Relaxed structures: Sr5Cu2O8

One point defect at a time was put into Sr5Cu2O8: O vacancy; Cu interstitial; B interstitial. The perfect cell has 45 atoms. Its lattice was held, and the atoms relaxed.

A neutral O vacancy in Sr5Cu2O8 (I4/mmm), 45-atom cell, spin-polarized, relaxed in r2SCAN:
44
Lattice="0 8.0673 0 8.0673 0 0 4.0336 4.0336 -9.7777" pbc="T T T"
Sr 6.281 9.842 -9.747
Sr 9.854 9.842 -9.747
O 6.059 4.156 -8.261
O 10.076 4.156 -8.261
O 4.034 10.085 -8.283
Cu 8.067 4.098 -8.147
O 5.848 7.944 -8.056
O 10.286 7.944 -8.056
Cu 4.034 8.201 -8.102
O 8.067 6.009 -8.018
O 8.067 10.218 -8.036
Sr 8.067 8.154 -6.615
Sr 5.825 10.368 -6.541
Sr 10.31 10.368 -6.541
Sr 5.966 5.86 -6.448
Sr 10.168 5.86 -6.448
O 8.067 2.163 -4.957
O 8.067 5.881 -4.966
O 2.163 8.072 -4.987
O 5.904 8.072 -4.987
Cu 8.067 4.015 -4.855
O 4.034 6.193 -4.869
Cu 4.034 8.069 -4.924
O 6.201 4.021 -4.763
O 9.933 4.021 -4.763
O 4.034 9.94 -4.8
Sr 1.804 1.784 -3.266
Sr 6.263 1.784 -3.266
Sr 4.034 4.012 -3.291
Sr 1.814 6.24 -3.245
Sr 6.253 6.24 -3.245
O 4.034 1.837 -1.77
O 1.868 4.013 -1.715
O 6.199 4.013 -1.715
O 4.034 6.167 -1.746
Cu 4.034 8.031 -1.66
Cu 8.067 4.011 -1.574
O 2.173 8.035 -1.555
O 5.894 8.035 -1.555
O 8.067 5.874 -1.548
O 8.067 2.15 -1.333
Sr 8.067 7.945 -0.134
Sr 2.304 2.186 -0.034
Sr 5.763 2.186 -0.034

A neutral O vacancy in Sr5Cu2O8 (I4/mmm), 45-atom cell, spin-polarized, relaxed in PBEsol (doubtful):
44
Lattice="0 8.0149 0 8.0149 0 0 4.0075 4.0075 -9.7102" pbc="T T T"
Sr 6.231 9.764 -9.677
Sr 9.799 9.764 -9.677
O 6.1 4.106 -8.186
O 9.93 4.106 -8.186
O 4.007 10.079 -8.229
Cu 8.015 4.068 -8.089
O 8.015 5.922 -7.988
O 5.845 7.905 -7.992
O 10.185 7.905 -7.992
Cu 4.007 8.122 -8.038
O 8.015 10.189 -7.985
Sr 8.015 8.113 -6.517
Sr 5.768 10.285 -6.49
Sr 10.261 10.285 -6.49
Sr 5.909 5.833 -6.395
Sr 10.12 5.833 -6.395
O 8.015 5.865 -4.952
O 8.015 2.129 -4.931
O 2.132 8.016 -4.948
Cu 4.007 8.012 -4.885
O 5.883 8.016 -4.948
Cu 8.015 3.991 -4.835
O 4.007 6.135 -4.826
O 4.007 9.884 -4.758
O 6.145 3.997 -4.743
O 9.884 3.997 -4.743
Sr 4.007 3.988 -3.261
Sr 1.793 1.774 -3.248
Sr 6.222 1.774 -3.248
Sr 1.804 6.199 -3.221
Sr 6.211 6.199 -3.221
O 4.007 1.845 -1.741
O 1.873 3.988 -1.706
O 6.142 3.988 -1.706
O 4.007 6.115 -1.721
Cu 8.015 3.983 -1.572
Cu 4.007 7.982 -1.637
O 8.015 5.851 -1.547
O 2.14 7.987 -1.536
O 5.874 7.987 -1.536
O 8.015 2.119 -1.346
Sr 8.015 7.885 -0.2
Sr 2.274 2.185 -0.044
Sr 5.741 2.185 -0.044

A neutral Cu interstitial in Sr5Cu2O8 (I4/mmm), 45-atom cell, spin-polarized, relaxed in r2SCAN:
{"group": "I4mm", "cell": {"a": 8.067, "c": 19.555}, "sites": [["Cu", "2a", 0, 0, 0.9082], ["Cu", "4b", 0, 0.5, 0.0838], ["Cu", "4b", 0, 0.5, 0.2474], ["Cu", "4b", 0, 0.5, 0.4118], ["O", "8d", 0, 0.2402, 0.9178], ["O", "8d", 0, 0.2667, 0.409], ["O", "8d", 0, 0.2688, 0.5857], ["O", "8d", 0, 0.2689, 0.7421], ["O", "8d", 0, 0.2695, 0.2522], ["O", "8d", 0, 0.2726, 0.0809], ["Sr", "2a", 0, 0, 0.0412], ["Sr", "2a", 0, 0, 0.3414], ["Sr", "2a", 0, 0, 0.6595], ["Sr", "8c", 0.2268, 0.2268, 0.4946], ["Sr", "8c", 0.2291, 0.2291, 0.8289], ["Sr", "8c", 0.2291, 0.2291, 0.1672]]}

A neutral Cu interstitial in Sr5Cu2O8 (I4/mmm), 45-atom cell, spin-polarized, relaxed in PBEsol:
{"group": "I4mm", "cell": {"a": 8.015, "c": 19.42}, "sites": [["Cu", "2a", 0, 0, 0.9075], ["Cu", "4b", 0, 0.5, 0.0839], ["Cu", "4b", 0, 0.5, 0.2476], ["Cu", "4b", 0, 0.5, 0.4115], ["O", "8d", 0, 0.2418, 0.9179], ["O", "8d", 0, 0.2666, 0.4091], ["O", "8d", 0, 0.2671, 0.5857], ["O", "8d", 0, 0.2671, 0.7422], ["O", "8d", 0, 0.2675, 0.2524], ["O", "8d", 0, 0.2713, 0.0808], ["Sr", "2a", 0, 0, 0.0412], ["Sr", "2a", 0, 0, 0.3398], ["Sr", "2a", 0, 0, 0.6602], ["Sr", "8c", 0.2265, 0.2265, 0.4951], ["Sr", "8c", 0.2288, 0.2288, 0.8285], ["Sr", "8c", 0.2289, 0.2289, 0.1672]]}

A neutral B interstitial in Sr5Cu2O8 (I4/mmm), 45-atom cell, spin-polarized, relaxed in r2SCAN:
46
Lattice="0 8.0673 0 8.0673 0 0 4.0336 4.0336 -9.7777" pbc="T T T"
Sr 6.34 6.275 -9.744
Sr 9.938 6.294 -9.731
Sr 6.34 9.89 -9.744
Sr 9.938 9.871 -9.731
O 6.268 4.049 -8.301
O 3.845 5.263 -8.154
O 3.845 10.902 -8.154
Cu 8.046 4.049 -8.07
B 11.301 4.049 -8.042
O 8.069 5.951 -8.009
Cu 4.019 8.082 -8.018
O 5.841 8.082 -8.025
O 10.256 8.082 -7.978
O 8.069 10.213 -8.009
O 9.928 4.049 -7.95
Sr 7.925 8.082 -6.597
Sr 5.785 5.804 -6.509
Sr 5.785 10.361 -6.509
Sr 10.202 6.005 -6.353
Sr 10.202 10.16 -6.353
O 5.923 8.082 -4.964
O 8.063 2.177 -4.949
Cu 8.07 4.049 -4.861
O 8.063 5.92 -4.949
O 2.176 8.082 -4.891
O 6.193 4.049 -4.778
O 9.942 4.049 -4.758
O 4.055 6.208 -4.756
Cu 4.058 8.082 -4.849
O 4.055 9.957 -4.756
Sr 6.279 1.837 -3.261
Sr 6.279 6.26 -3.261
Sr 1.877 1.875 -3.242
Sr 4.094 4.049 -3.172
Sr 1.877 6.223 -3.242
O 4.113 1.909 -1.674
O 1.955 4.049 -1.689
O 6.242 4.049 -1.685
O 4.113 6.188 -1.674
Cu 8.131 4.049 -1.604
O 2.277 8.082 -1.632
Cu 4.126 8.082 -1.625
O 8.129 2.199 -1.514
O 8.129 5.898 -1.514
O 5.989 8.082 -1.468
Sr 8.261 8.082 -0.658

A neutral B interstitial in Sr5Cu2O8 (I4/mmm), 45-atom cell, spin-polarized, relaxed in PBEsol:
46
Lattice="0 8.0149 0 8.0149 0 0 4.0075 4.0075 -9.7102" pbc="T T T"
Sr 6.292 6.236 -9.671
Sr 9.872 6.256 -9.665
Sr 6.292 9.824 -9.671
Sr 9.872 9.804 -9.665
O 6.228 4.022 -8.228
O 3.838 5.242 -8.116
O 3.838 10.818 -8.116
Cu 8 4.022 -8.008
B 11.242 4.022 -7.998
O 8.016 5.91 -7.956
Cu 3.993 8.03 -7.954
O 5.811 8.03 -7.962
O 8.016 10.149 -7.956
O 9.866 4.022 -7.898
O 10.184 8.03 -7.924
Sr 5.751 5.77 -6.454
Sr 7.88 8.03 -6.515
Sr 5.751 10.29 -6.454
Sr 10.146 5.963 -6.307
Sr 10.146 10.097 -6.307
O 8.012 2.143 -4.919
O 8.012 5.902 -4.919
O 2.14 8.03 -4.859
O 5.902 8.03 -4.926
Cu 8.02 4.022 -4.829
Cu 4.03 8.03 -4.816
O 6.137 4.022 -4.742
O 9.9 4.022 -4.725
O 4.028 6.149 -4.721
O 4.028 9.911 -4.721
Sr 6.235 1.826 -3.245
Sr 1.86 1.86 -3.223
Sr 4.06 4.022 -3.182
Sr 1.86 6.185 -3.223
Sr 6.235 6.219 -3.245
O 4.081 1.901 -1.658
O 1.945 4.022 -1.672
O 6.188 4.022 -1.67
O 4.081 6.144 -1.658
Cu 8.073 4.022 -1.596
O 2.255 8.03 -1.613
Cu 4.095 8.03 -1.613
O 8.071 2.18 -1.508
O 8.071 5.865 -1.508
O 5.949 8.03 -1.459
Sr 8.196 8.03 -0.67
